Relaxed crystal structures

PbLa2MnO6 (Fm-3m), relaxed in r2SCAN+U:
{"group": "Fm-3m", "cell": {"a": 8.236}, "sites": [["La", "8c", 0.25, 0.25, 0.25], ["Mn", "4a", 0, 0, 0], ["Pb", "4b", 0.5, 0.5, 0.5], ["O", "24e", 0.242, 0, 0]]}

PbLa2MnO6 (R3), relaxed in r2SCAN+U:
{"group": "R3", "cell": {"a": 5.885, "c": 14.388}, "sites": [["La", "3a", 0, 0, 0.268], ["La", "3a", 0, 0, 0.767], ["Mn", "3a", 0, 0, 0.0019], ["Pb", "3a", 0, 0, 0.5006], ["O", "9b", 0.0718, 0.3499, 0.0704], ["O", "9b", 0.9437, 0.6865, 0.9064]]}

Hg2MnTeO6 (R-3), relaxed in r2SCAN+U:
{"group": "R-3", "cell": {"a": 5.568, "c": 13.941}, "sites": [["Hg", "6c", 0, 0, 0.2501], ["Mn", "3a", 0, 0, 0], ["Te", "3b", 0, 0, 0.5], ["O", "18f", 0.0782, 0.3577, 0.0864]]}

PbMn(BO3)2 (R-3), relaxed in r2SCAN+U:
{"group": "R-3", "cell": {"a": 4.863, "c": 15.677}, "sites": [["Mn", "3a", 0, 0, 0], ["Pb", "3b", 0, 0, 0.5], ["B", "6c", 0, 0, 0.248], ["O", "18f", 0.2857, 1.0052, 0.2488]]}

Ba2MnCrO6 (Fm-3m), relaxed in r2SCAN+U:
{"group": "Fm-3m", "cell": {"a": 7.83}, "sites": [["Ba", "8c", 0.25, 0.25, 0.25], ["Mn", "4a", 0, 0, 0], ["Cr", "4b", 0.5, 0.5, 0.5], ["O", "24e", 0.2485, 0, 0]]}
